Relaxed structures from a DFT study of these cases:
- a 2-atom Ti cluster on bare TiC(100)
- a single Ti adatom on bare TiC(100)
- a 3-atom Ti cluster on bare TiC(100)
- a 4-atom Ti cluster on bare TiC(100)
- a 5-atom Ti cluster on bare TiC(100)
- a 6-atom Ti cluster on bare TiC(100)

They can include metastable forms and reference structures, such as a clean host or a free molecule. Learned potentials proposed many of the starting structures, and made any amorphous part.

A slab (C52Ti57, net moment 2.1 μB), relaxed in r2SCAN+rVV10 with the first 52 atoms held:
109
Lattice="11.0156 0 0 0 11.0156 0 0 0 25" pbc="T T F"
C 0 0 2
Ti 2.118 0.424 2
C 4.237 0.847 2
Ti 6.355 1.271 2
C 8.474 1.695 2
Ti 10.592 2.118 2
C 1.695 2.542 2
Ti 3.813 2.966 2
C 5.932 3.389 2
Ti 8.05 3.813 2
C 10.168 4.237 2
Ti 1.271 4.66 2
C 3.389 5.084 2
Ti 5.508 5.508 2
C 7.626 5.932 2
Ti 9.745 6.355 2
C 0.847 6.779 2
Ti 2.966 7.202 2
C 5.084 7.626 2
Ti 7.202 8.05 2
C 9.321 8.474 2
Ti 0.424 8.897 2
C 2.542 9.321 2
Ti 4.66 9.745 2
C 6.779 10.168 2
Ti 8.897 10.592 2
Ti 0 0 4.16
C 2.118 0.424 4.16
Ti 4.237 0.847 4.16
C 6.355 1.271 4.16
Ti 8.474 1.695 4.16
C 10.592 2.118 4.16
Ti 1.695 2.542 4.16
C 3.813 2.966 4.16
Ti 5.932 3.389 4.16
C 8.05 3.813 4.16
Ti 10.168 4.237 4.16
C 1.271 4.66 4.16
Ti 3.389 5.084 4.16
C 5.508 5.508 4.16
Ti 7.626 5.932 4.16
C 9.745 6.355 4.16
Ti 0.847 6.779 4.16
C 2.966 7.202 4.16
Ti 5.084 7.626 4.16
C 7.202 8.05 4.16
Ti 9.321 8.474 4.16
C 0.424 8.897 4.16
Ti 2.542 9.321 4.16
C 4.66 9.745 4.16
Ti 6.779 10.168 4.16
C 8.897 10.592 4.16
Ti 10.592 2.118 6.223
C -0.001 0.007 6.32
Ti 2.123 0.421 6.276
C 4.231 0.843 6.338
Ti 6.34 1.266 6.282
C 8.48 1.699 6.319
C 1.688 2.538 6.319
Ti 3.829 2.971 6.282
C 5.938 3.394 6.338
Ti 8.045 3.816 6.276
C 10.169 4.229 6.32
Ti 1.273 4.662 6.28
C 3.386 5.088 6.338
Ti 5.515 5.51 6.297
C 7.623 5.925 6.341
Ti 9.737 6.368 6.28
C 0.853 6.775 6.335
Ti 2.969 7.198 6.296
C 5.084 7.626 6.328
Ti 7.199 8.054 6.296
C 9.315 8.478 6.335
Ti 0.431 8.884 6.28
C 2.546 9.327 6.341
Ti 4.653 9.743 6.297
C 6.782 10.165 6.338
Ti 8.895 10.591 6.28
Ti 4.256 0.838 8.415
Ti 8.351 1.683 8.363
Ti 1.818 2.554 8.363
Ti 5.912 3.399 8.415
Ti 10.133 4.355 8.363
Ti 3.425 5.107 8.407
Ti 7.604 5.955 8.419
Ti 0.857 6.808 8.402
Ti 5.084 7.626 8.397
Ti 9.311 8.445 8.402
Ti 2.565 9.297 8.419
Ti 6.744 10.146 8.407
Ti 0.036 10.898 8.363
C 6.339 1.267 8.498
C 3.829 2.97 8.498
C 5.499 5.508 8.518
C 9.741 6.373 8.494
C 2.966 7.21 8.521
C 7.202 8.043 8.52
C 0.427 8.88 8.494
C 4.669 9.744 8.518
C 2.087 0.444 8.716
C 8.081 3.793 8.716
C 1.252 4.632 8.677
C 8.917 10.621 8.677
C 10.592 2.118 9.298
Ti 9.461 0.424 10.536
Ti 0.707 3.813 10.536
Ti 0.995 1.172 10.557
Ti 9.174 3.065 10.557
Ti 10.592 2.118 12.737

A slab (C52Ti57, net moment 1.9 μB), relaxed in r2SCAN+rVV10 with the first 52 atoms held:
109
Lattice="11.0156 0 0 0 11.0156 0 0 0 25" pbc="T T F"
C 0 0 2
Ti 2.118 0.424 2
C 4.237 0.847 2
Ti 6.355 1.271 2
C 8.474 1.695 2
Ti 10.592 2.118 2
C 1.695 2.542 2
Ti 3.813 2.966 2
C 5.932 3.389 2
Ti 8.05 3.813 2
C 10.168 4.237 2
Ti 1.271 4.66 2
C 3.389 5.084 2
Ti 5.508 5.508 2
C 7.626 5.932 2
Ti 9.745 6.355 2
C 0.847 6.779 2
Ti 2.966 7.202 2
C 5.084 7.626 2
Ti 7.202 8.05 2
C 9.321 8.474 2
Ti 0.424 8.897 2
C 2.542 9.321 2
Ti 4.66 9.745 2
C 6.779 10.168 2
Ti 8.897 10.592 2
Ti 0 0 4.16
C 2.118 0.424 4.16
Ti 4.237 0.847 4.16
C 6.355 1.271 4.16
Ti 8.474 1.695 4.16
C 10.592 2.118 4.16
Ti 1.695 2.542 4.16
C 3.813 2.966 4.16
Ti 5.932 3.389 4.16
C 8.05 3.813 4.16
Ti 10.168 4.237 4.16
C 1.271 4.66 4.16
Ti 3.389 5.084 4.16
C 5.508 5.508 4.16
Ti 7.626 5.932 4.16
C 9.745 6.355 4.16
Ti 0.847 6.779 4.16
C 2.966 7.202 4.16
Ti 5.084 7.626 4.16
C 7.202 8.05 4.16
Ti 9.321 8.474 4.16
C 0.424 8.897 4.16
Ti 2.542 9.321 4.16
C 4.66 9.745 4.16
Ti 6.779 10.168 4.16
C 8.897 10.592 4.16
Ti 9.736 6.354 6.195
Ti 2.123 0.42 6.292
C 4.238 0.848 6.326
Ti 6.357 1.278 6.296
C 8.469 1.701 6.335
Ti 10.595 2.105 6.278
C 1.699 2.542 6.332
Ti 3.811 2.961 6.294
C 5.938 3.386 6.341
Ti 8.05 3.814 6.279
C 10.161 4.245 6.32
Ti 1.278 4.653 6.285
C 3.385 5.081 6.345
Ti 5.49 5.501 6.286
C 7.636 5.934 6.323
C 0.837 6.776 6.285
Ti 2.972 7.206 6.289
Ti 7.206 8.05 6.279
C 9.318 8.464 6.322
Ti 0.428 8.905 6.285
C 2.539 9.323 6.346
Ti 4.666 9.746 6.301
C 6.777 10.163 6.34
Ti 8.889 10.608 6.279
C 0.003 11.014 6.33
C 5.088 7.631 6.352
Ti 0.9 6.79 8.302
Ti 0.003 0.035 8.398
Ti 4.243 0.852 8.392
Ti 8.468 1.671 8.409
Ti 1.715 2.503 8.401
Ti 5.904 3.356 8.415
Ti 10.198 4.114 8.365
Ti 3.414 5.029 8.43
Ti 7.472 5.896 8.384
Ti 5.078 7.645 8.416
Ti 9.3 8.604 8.369
Ti 2.564 9.386 8.431
Ti 6.762 10.203 8.413
C 2.119 0.433 8.515
C 6.359 1.265 8.521
C 10.595 2.103 8.491
C 3.824 2.958 8.516
C 5.483 5.496 8.502
C 4.661 9.751 8.522
C 8.893 10.613 8.498
C 1.227 4.657 8.636
C 2.967 7.203 8.6
C 0.383 8.883 8.64
C 8.082 3.858 8.725
C 7.241 8.018 8.724
C 9.876 6.381 9.49
Ti 8.733 4.835 10.518
Ti 0.545 5.306 10.503
Ti 8.241 7.354 10.513
Ti 11.007 8.019 10.5
Ti 2.504 7.119 10.55

A slab (C52Ti57, net moment 2.9 μB), relaxed in r2SCAN+rVV10 with the first 52 atoms held:
109
Lattice="11.0156 0 0 0 11.0156 0 0 0 25" pbc="T T F"
C 0 0 2
Ti 2.118 0.424 2
C 4.237 0.847 2
Ti 6.355 1.271 2
C 8.474 1.695 2
Ti 10.592 2.118 2
C 1.695 2.542 2
Ti 3.813 2.966 2
C 5.932 3.389 2
Ti 8.05 3.813 2
C 10.168 4.237 2
Ti 1.271 4.66 2
C 3.389 5.084 2
Ti 5.508 5.508 2
C 7.626 5.932 2
Ti 9.745 6.355 2
C 0.847 6.779 2
Ti 2.966 7.202 2
C 5.084 7.626 2
Ti 7.202 8.05 2
C 9.321 8.474 2
Ti 0.424 8.897 2
C 2.542 9.321 2
Ti 4.66 9.745 2
C 6.779 10.168 2
Ti 8.897 10.592 2
Ti 0 0 4.16
C 2.118 0.424 4.16
Ti 4.237 0.847 4.16
C 6.355 1.271 4.16
Ti 8.474 1.695 4.16
C 10.592 2.118 4.16
Ti 1.695 2.542 4.16
C 3.813 2.966 4.16
Ti 5.932 3.389 4.16
C 8.05 3.813 4.16
Ti 10.168 4.237 4.16
C 1.271 4.66 4.16
Ti 3.389 5.084 4.16
C 5.508 5.508 4.16
Ti 7.626 5.932 4.16
C 9.745 6.355 4.16
Ti 0.847 6.779 4.16
C 2.966 7.202 4.16
Ti 5.084 7.626 4.16
C 7.202 8.05 4.16
Ti 9.321 8.474 4.16
C 0.424 8.897 4.16
Ti 2.542 9.321 4.16
C 4.66 9.745 4.16
Ti 6.779 10.168 4.16
C 8.897 10.592 4.16
Ti 1.275 4.658 6.215
Ti 9.743 6.355 6.216
C 11.014 0.001 6.327
Ti 2.12 0.414 6.292
C 4.231 0.854 6.348
Ti 6.342 1.273 6.296
C 8.469 1.695 6.319
Ti 10.588 2.119 6.285
C 1.696 2.556 6.34
Ti 3.806 2.964 6.284
C 5.928 3.38 6.34
Ti 8.05 3.805 6.287
C 3.389 5.076 6.312
Ti 5.52 5.506 6.277
C 7.641 5.938 6.334
C 0.841 6.764 6.298
Ti 2.972 7.21 6.29
Ti 7.208 8.046 6.282
C 9.316 8.465 6.309
Ti 0.426 8.902 6.285
Ti 4.665 9.742 6.306
C 6.773 10.161 6.343
Ti 8.885 10.608 6.273
C 10.182 4.257 6.369
C 5.092 7.632 6.353
C 2.54 9.32 6.354
Ti 0.865 6.793 8.332
Ti 10.993 0.021 8.386
Ti 4.232 0.835 8.422
Ti 8.453 1.678 8.384
Ti 1.651 2.453 8.398
Ti 5.952 3.359 8.414
Ti 10.111 4.149 8.449
Ti 3.514 5.099 8.356
Ti 7.579 5.857 8.394
Ti 5.112 7.638 8.425
Ti 9.29 8.592 8.352
Ti 2.559 9.35 8.435
Ti 6.762 10.198 8.418
C 2.1 0.43 8.52
C 6.351 1.264 8.521
C 10.574 2.125 8.509
C 8.061 3.8 8.515
C 5.548 5.504 8.498
C 4.652 9.755 8.529
C 8.891 10.614 8.493
C 2.986 7.176 8.609
C 0.394 8.892 8.602
C 3.78 2.993 8.725
C 7.241 8.028 8.728
C 1.353 4.79 9.225
C 9.84 6.478 9.216
Ti 2.699 3.771 10.465
Ti 2.409 6.541 10.515
Ti 8.395 7.32 10.467
Ti 0.035 8.136 10.509
Ti 0.025 5.546 10.719

A slab (C52Ti57, net moment 5.9 μB), relaxed in r2SCAN+rVV10 with the first 52 atoms held:
109
Lattice="11.0156 0 0 0 11.0156 0 0 0 25" pbc="T T F"
C 0 0 2
Ti 2.118 0.424 2
C 4.237 0.847 2
Ti 6.355 1.271 2
C 8.474 1.695 2
Ti 10.592 2.118 2
C 1.695 2.542 2
Ti 3.813 2.966 2
C 5.932 3.389 2
Ti 8.05 3.813 2
C 10.168 4.237 2
Ti 1.271 4.66 2
C 3.389 5.084 2
Ti 5.508 5.508 2
C 7.626 5.932 2
Ti 9.745 6.355 2
C 0.847 6.779 2
Ti 2.966 7.202 2
C 5.084 7.626 2
Ti 7.202 8.05 2
C 9.321 8.474 2
Ti 0.424 8.897 2
C 2.542 9.321 2
Ti 4.66 9.745 2
C 6.779 10.168 2
Ti 8.897 10.592 2
Ti 0 0 4.16
C 2.118 0.424 4.16
Ti 4.237 0.847 4.16
C 6.355 1.271 4.16
Ti 8.474 1.695 4.16
C 10.592 2.118 4.16
Ti 1.695 2.542 4.16
C 3.813 2.966 4.16
Ti 5.932 3.389 4.16
C 8.05 3.813 4.16
Ti 10.168 4.237 4.16
C 1.271 4.66 4.16
Ti 3.389 5.084 4.16
C 5.508 5.508 4.16
Ti 7.626 5.932 4.16
C 9.745 6.355 4.16
Ti 0.847 6.779 4.16
C 2.966 7.202 4.16
Ti 5.084 7.626 4.16
C 7.202 8.05 4.16
Ti 9.321 8.474 4.16
C 0.424 8.897 4.16
Ti 2.542 9.321 4.16
C 4.66 9.745 4.16
Ti 6.779 10.168 4.16
C 8.897 10.592 4.16
Ti 2.118 0.428 6.301
C 4.242 0.845 6.333
Ti 6.352 1.264 6.279
C 8.472 1.692 6.325
Ti 10.597 2.119 6.301
Ti 3.808 2.966 6.301
C 5.934 3.392 6.325
Ti 8.053 3.82 6.279
C 10.163 4.239 6.333
Ti 1.271 4.655 6.301
C 3.392 5.089 6.333
Ti 5.513 5.514 6.284
C 7.625 5.934 6.325
Ti 9.738 6.36 6.284
C 0.845 6.781 6.325
Ti 2.972 7.199 6.279
C 5.086 7.628 6.325
Ti 7.202 8.05 6.29
C 9.319 8.472 6.325
Ti 0.417 8.9 6.279
C 2.545 9.319 6.325
Ti 4.667 9.74 6.284
C 6.78 10.166 6.325
Ti 8.893 10.585 6.284
C 11.013 11.011 6.333
C 1.695 2.542 6.35
Ti 4.296 0.805 8.4
Ti 8.425 1.68 8.367
Ti 1.695 2.542 8.447
Ti 5.98 3.404 8.367
Ti 10.109 4.279 8.4
Ti 3.432 5.144 8.4
Ti 7.618 5.948 8.398
Ti 0.833 6.827 8.367
Ti 5.1 7.635 8.398
Ti 9.305 8.465 8.398
Ti 2.557 9.272 8.367
Ti 6.787 10.152 8.398
Ti 10.973 10.956 8.4
C 6.363 1.268 8.516
C 8.042 3.816 8.516
C 5.516 5.517 8.523
C 9.735 6.364 8.523
C 2.969 7.21 8.516
C 7.202 8.05 8.51
C 0.42 8.889 8.516
C 4.67 9.736 8.524
C 8.889 10.583 8.523
C 2.124 0.397 8.563
C 10.565 2.113 8.563
C 3.84 2.971 8.563
C 1.266 4.687 8.563
Ti 2.127 0.412 10.515
Ti 10.581 2.11 10.515
Ti 3.825 2.974 10.515
Ti 1.262 4.672 10.515
Ti 1.695 2.542 11.741

A slab (C52Ti57, net moment 2.3 μB), relaxed in r2SCAN+rVV10 with the first 52 atoms held:
109
Lattice="11.0156 0 0 0 11.0156 0 0 0 25" pbc="T T F"
C 0 0 2
Ti 2.118 0.424 2
C 4.237 0.847 2
Ti 6.355 1.271 2
C 8.474 1.695 2
Ti 10.592 2.118 2
C 1.695 2.542 2
Ti 3.813 2.966 2
C 5.932 3.389 2
Ti 8.05 3.813 2
C 10.168 4.237 2
Ti 1.271 4.66 2
C 3.389 5.084 2
Ti 5.508 5.508 2
C 7.626 5.932 2
Ti 9.745 6.355 2
C 0.847 6.779 2
Ti 2.966 7.202 2
C 5.084 7.626 2
Ti 7.202 8.05 2
C 9.321 8.474 2
Ti 0.424 8.897 2
C 2.542 9.321 2
Ti 4.66 9.745 2
C 6.779 10.168 2
Ti 8.897 10.592 2
Ti 0 0 4.16
C 2.118 0.424 4.16
Ti 4.237 0.847 4.16
C 6.355 1.271 4.16
Ti 8.474 1.695 4.16
C 10.592 2.118 4.16
Ti 1.695 2.542 4.16
C 3.813 2.966 4.16
Ti 5.932 3.389 4.16
C 8.05 3.813 4.16
Ti 10.168 4.237 4.16
C 1.271 4.66 4.16
Ti 3.389 5.084 4.16
C 5.508 5.508 4.16
Ti 7.626 5.932 4.16
C 9.745 6.355 4.16
Ti 0.847 6.779 4.16
C 2.966 7.202 4.16
Ti 5.084 7.626 4.16
C 7.202 8.05 4.16
Ti 9.321 8.474 4.16
C 0.424 8.897 4.16
Ti 2.542 9.321 4.16
C 4.66 9.745 4.16
Ti 6.779 10.168 4.16
C 8.897 10.592 4.16
Ti 10.592 2.118 6.222
C -0.001 0.008 6.319
Ti 2.123 0.421 6.276
C 4.231 0.843 6.337
Ti 6.339 1.266 6.282
C 8.481 1.698 6.319
C 1.688 2.539 6.319
Ti 3.829 2.971 6.282
C 5.937 3.394 6.337
Ti 8.045 3.816 6.276
C 10.169 4.229 6.319
Ti 1.273 4.663 6.28
C 3.385 5.088 6.337
Ti 5.515 5.51 6.297
C 7.622 5.924 6.34
Ti 9.737 6.369 6.28
C 0.853 6.776 6.333
Ti 2.969 7.198 6.296
C 5.084 7.626 6.327
Ti 7.199 8.054 6.296
C 9.315 8.476 6.333
Ti 0.431 8.884 6.28
C 2.546 9.329 6.34
Ti 4.653 9.742 6.297
C 6.783 10.164 6.337
Ti 8.895 10.589 6.28
Ti 4.255 0.84 8.415
Ti 8.351 1.681 8.363
Ti 1.817 2.556 8.363
Ti 5.913 3.397 8.415
Ti 10.134 4.354 8.363
Ti 3.424 5.107 8.408
Ti 7.604 5.954 8.419
Ti 0.856 6.808 8.402
Ti 5.084 7.626 8.396
Ti 9.312 8.444 8.402
Ti 2.564 9.299 8.419
Ti 6.744 10.146 8.408
Ti 0.034 10.898 8.363
C 6.339 1.267 8.498
C 3.829 2.97 8.498
C 5.5 5.509 8.516
C 9.742 6.373 8.494
C 2.966 7.209 8.519
C 7.202 8.044 8.519
C 0.427 8.88 8.494
C 4.668 9.744 8.516
C 2.088 0.442 8.71
C 8.08 3.795 8.711
C 1.253 4.632 8.671
C 8.915 10.62 8.671
C 10.592 2.118 9.292
Ti 9.461 0.426 10.54
Ti 0.707 3.81 10.54
Ti 0.991 1.173 10.558
Ti 9.178 3.064 10.558
Ti 10.592 2.118 12.741

A slab (C52Ti57, net moment 2.2 μB), relaxed in r2SCAN+rVV10 with the first 52 atoms held:
109
Lattice="11.0156 0 0 0 11.0156 0 0 0 25" pbc="T T F"
C 0 0 2
Ti 2.118 0.424 2
C 4.237 0.847 2
Ti 6.355 1.271 2
C 8.474 1.695 2
Ti 10.592 2.118 2
C 1.695 2.542 2
Ti 3.813 2.966 2
C 5.932 3.389 2
Ti 8.05 3.813 2
C 10.168 4.237 2
Ti 1.271 4.66 2
C 3.389 5.084 2
Ti 5.508 5.508 2
C 7.626 5.932 2
Ti 9.745 6.355 2
C 0.847 6.779 2
Ti 2.966 7.202 2
C 5.084 7.626 2
Ti 7.202 8.05 2
C 9.321 8.474 2
Ti 0.424 8.897 2
C 2.542 9.321 2
Ti 4.66 9.745 2
C 6.779 10.168 2
Ti 8.897 10.592 2
Ti 0 0 4.16
C 2.118 0.424 4.16
Ti 4.237 0.847 4.16
C 6.355 1.271 4.16
Ti 8.474 1.695 4.16
C 10.592 2.118 4.16
Ti 1.695 2.542 4.16
C 3.813 2.966 4.16
Ti 5.932 3.389 4.16
C 8.05 3.813 4.16
Ti 10.168 4.237 4.16
C 1.271 4.66 4.16
Ti 3.389 5.084 4.16
C 5.508 5.508 4.16
Ti 7.626 5.932 4.16
C 9.745 6.355 4.16
Ti 0.847 6.779 4.16
C 2.966 7.202 4.16
Ti 5.084 7.626 4.16
C 7.202 8.05 4.16
Ti 9.321 8.474 4.16
C 0.424 8.897 4.16
Ti 2.542 9.321 4.16
C 4.66 9.745 4.16
Ti 6.779 10.168 4.16
C 8.897 10.592 4.16
Ti 9.737 6.354 6.188
C 0.003 0 6.33
Ti 2.123 0.419 6.291
C 4.238 0.847 6.327
Ti 6.356 1.277 6.295
C 8.469 1.7 6.336
Ti 10.595 2.103 6.278
C 1.7 2.543 6.334
Ti 3.811 2.96 6.292
C 5.939 3.385 6.343
Ti 8.052 3.814 6.281
C 10.16 4.247 6.325
Ti 1.278 4.655 6.288
C 3.388 5.081 6.345
Ti 5.488 5.5 6.284
C 7.637 5.936 6.326
C 0.836 6.774 6.289
Ti 2.973 7.207 6.29
Ti 7.205 8.048 6.279
C 9.319 8.463 6.328
Ti 0.428 8.909 6.287
C 2.538 9.324 6.348
Ti 4.667 9.747 6.299
C 6.776 10.162 6.343
Ti 8.889 10.609 6.279
C 5.088 7.631 6.352
Ti 0.914 6.793 8.306
Ti 0.004 0.035 8.4
Ti 4.241 0.852 8.394
Ti 8.469 1.67 8.412
Ti 1.716 2.505 8.402
Ti 5.904 3.353 8.418
Ti 10.202 4.109 8.373
Ti 3.411 5.029 8.431
Ti 7.462 5.893 8.389
Ti 5.074 7.645 8.417
Ti 9.301 8.609 8.375
Ti 2.56 9.386 8.432
Ti 6.761 10.202 8.416
C 2.119 0.432 8.514
C 6.358 1.265 8.523
C 10.594 2.103 8.495
C 3.822 2.957 8.516
C 5.48 5.497 8.504
C 4.662 9.75 8.524
C 8.893 10.614 8.501
C 1.229 4.655 8.626
C 2.974 7.204 8.6
C 0.387 8.886 8.633
C 8.078 3.859 8.724
C 7.242 8.02 8.729
C 9.887 6.384 9.543
Ti 8.719 4.836 10.522
Ti 0.555 5.308 10.505
Ti 8.232 7.356 10.518
Ti 0.012 8.019 10.498
Ti 2.502 7.118 10.564

A slab (C52Ti57, net moment 2.2 μB), relaxed in RPBE with the first 52 atoms held:
109
Lattice="11.0156 0 0 0 11.0156 0 0 0 25" pbc="T T F"
C 0 0 2
Ti 2.118 0.424 2
C 4.237 0.847 2
Ti 6.355 1.271 2
C 8.474 1.695 2
Ti 10.592 2.118 2
C 1.695 2.542 2
Ti 3.813 2.966 2
C 5.932 3.389 2
Ti 8.05 3.813 2
C 10.168 4.237 2
Ti 1.271 4.66 2
C 3.389 5.084 2
Ti 5.508 5.508 2
C 7.626 5.932 2
Ti 9.745 6.355 2
C 0.847 6.779 2
Ti 2.966 7.202 2
C 5.084 7.626 2
Ti 7.202 8.05 2
C 9.321 8.474 2
Ti 0.424 8.897 2
C 2.542 9.321 2
Ti 4.66 9.745 2
C 6.779 10.168 2
Ti 8.897 10.592 2
Ti 0 0 4.16
C 2.118 0.424 4.16
Ti 4.237 0.847 4.16
C 6.355 1.271 4.16
Ti 8.474 1.695 4.16
C 10.592 2.118 4.16
Ti 1.695 2.542 4.16
C 3.813 2.966 4.16
Ti 5.932 3.389 4.16
C 8.05 3.813 4.16
Ti 10.168 4.237 4.16
C 1.271 4.66 4.16
Ti 3.389 5.084 4.16
C 5.508 5.508 4.16
Ti 7.626 5.932 4.16
C 9.745 6.355 4.16
Ti 0.847 6.779 4.16
C 2.966 7.202 4.16
Ti 5.084 7.626 4.16
C 7.202 8.05 4.16
Ti 9.321 8.474 4.16
C 0.424 8.897 4.16
Ti 2.542 9.321 4.16
C 4.66 9.745 4.16
Ti 6.779 10.168 4.16
C 8.897 10.592 4.16
Ti 1.274 4.659 6.235
Ti 9.745 6.355 6.234
Ti 2.12 0.416 6.323
Ti 6.342 1.273 6.326
C 8.469 1.696 6.348
Ti 10.589 2.12 6.314
Ti 3.806 2.964 6.307
Ti 8.051 3.807 6.316
C 3.389 5.077 6.341
Ti 5.52 5.507 6.308
C 0.842 6.765 6.332
Ti 2.967 7.208 6.32
Ti 7.207 8.046 6.304
C 9.316 8.466 6.337
Ti 0.427 8.896 6.314
Ti 4.665 9.741 6.337
Ti 8.886 10.606 6.303
C -0.001 0 6.355
C 4.231 0.853 6.38
C 1.697 2.554 6.371
C 5.926 3.38 6.369
C 10.182 4.256 6.398
C 7.64 5.938 6.366
C 5.092 7.632 6.385
C 2.539 9.316 6.385
C 6.772 10.16 6.373
Ti 10.993 0.019 8.439
Ti 8.454 1.679 8.434
Ti 3.506 5.1 8.409
Ti 0.852 6.771 8.41
Ti 9.294 8.584 8.404
Ti 4.229 0.834 8.484
Ti 1.652 2.457 8.461
Ti 5.951 3.361 8.473
Ti 10.113 4.152 8.508
Ti 7.583 5.86 8.455
Ti 5.11 7.636 8.488
Ti 2.553 9.343 8.49
Ti 6.763 10.197 8.478
C 2.1 0.429 8.589
C 6.35 1.264 8.593
C 10.575 2.126 8.578
C 8.06 3.802 8.586
C 5.548 5.505 8.557
C 4.653 9.756 8.603
C 8.89 10.614 8.556
C 2.986 7.173 8.696
C 0.391 8.889 8.686
C 3.775 3.002 8.85
C 7.251 8.027 8.853
C 1.369 4.792 9.372
C 9.837 6.496 9.365
Ti 2.71 3.789 10.579
Ti 2.419 6.506 10.617
Ti 8.408 7.339 10.58
Ti 0.001 8.132 10.608
Ti 11.01 5.5 10.845

A slab (C52Ti57, net moment 1 μB), relaxed in PBEsol with the first 52 atoms held:
109
Lattice="11.0156 0 0 0 11.0156 0 0 0 25" pbc="T T F"
C 0 0 2
Ti 2.118 0.424 2
C 4.237 0.847 2
Ti 6.355 1.271 2
C 8.474 1.695 2
Ti 10.592 2.118 2
C 1.695 2.542 2
Ti 3.813 2.966 2
C 5.932 3.389 2
Ti 8.05 3.813 2
C 10.168 4.237 2
Ti 1.271 4.66 2
C 3.389 5.084 2
Ti 5.508 5.508 2
C 7.626 5.932 2
Ti 9.745 6.355 2
C 0.847 6.779 2
Ti 2.966 7.202 2
C 5.084 7.626 2
Ti 7.202 8.05 2
C 9.321 8.474 2
Ti 0.424 8.897 2
C 2.542 9.321 2
Ti 4.66 9.745 2
C 6.779 10.168 2
Ti 8.897 10.592 2
Ti 0 0 4.16
C 2.118 0.424 4.16
Ti 4.237 0.847 4.16
C 6.355 1.271 4.16
Ti 8.474 1.695 4.16
C 10.592 2.118 4.16
Ti 1.695 2.542 4.16
C 3.813 2.966 4.16
Ti 5.932 3.389 4.16
C 8.05 3.813 4.16
Ti 10.168 4.237 4.16
C 1.271 4.66 4.16
Ti 3.389 5.084 4.16
C 5.508 5.508 4.16
Ti 7.626 5.932 4.16
C 9.745 6.355 4.16
Ti 0.847 6.779 4.16
C 2.966 7.202 4.16
Ti 5.084 7.626 4.16
C 7.202 8.05 4.16
Ti 9.321 8.474 4.16
C 0.424 8.897 4.16
Ti 2.542 9.321 4.16
C 4.66 9.745 4.16
Ti 6.779 10.168 4.16
C 8.897 10.592 4.16
Ti 1.274 4.658 6.205
Ti 9.745 6.355 6.205
C 11.014 -0.001 6.302
Ti 2.119 0.413 6.274
C 4.229 0.851 6.326
Ti 6.34 1.272 6.279
C 8.467 1.696 6.296
Ti 10.586 2.116 6.264
C 1.694 2.55 6.313
Ti 3.805 2.963 6.27
C 5.925 3.379 6.314
Ti 8.046 3.804 6.266
C 10.18 4.254 6.337
C 3.39 5.077 6.277
Ti 5.522 5.506 6.256
C 7.639 5.936 6.307
C 0.843 6.765 6.263
Ti 2.973 7.21 6.269
C 5.094 7.631 6.329
Ti 7.206 8.046 6.268
C 9.317 8.468 6.274
Ti 0.428 8.901 6.264
C 2.541 9.316 6.329
Ti 4.667 9.741 6.288
C 6.771 10.161 6.318
Ti 8.884 10.61 6.255
Ti 10.991 0.013 8.349
Ti 8.449 1.677 8.344
Ti 3.51 5.107 8.3
Ti 0.862 6.784 8.292
Ti 9.298 8.591 8.294
Ti 4.226 0.829 8.387
Ti 1.642 2.441 8.359
Ti 5.945 3.361 8.378
Ti 10.105 4.139 8.4
Ti 7.578 5.848 8.353
Ti 5.11 7.632 8.393
Ti 2.552 9.335 8.391
Ti 6.764 10.196 8.382
C 2.099 0.421 8.481
C 6.345 1.262 8.484
C 10.57 2.117 8.471
C 8.053 3.794 8.479
C 5.548 5.504 8.454
C 4.655 9.753 8.494
C 8.887 10.617 8.451
C 2.99 7.174 8.582
C 0.39 8.89 8.574
C 3.763 3.011 8.711
C 7.266 8.024 8.713
C 1.375 4.806 9.157
C 9.846 6.507 9.15
Ti 2.671 3.786 10.385
Ti 2.383 6.436 10.448
Ti 8.416 7.303 10.386
Ti 10.965 8.07 10.441
Ti 10.988 5.466 10.608
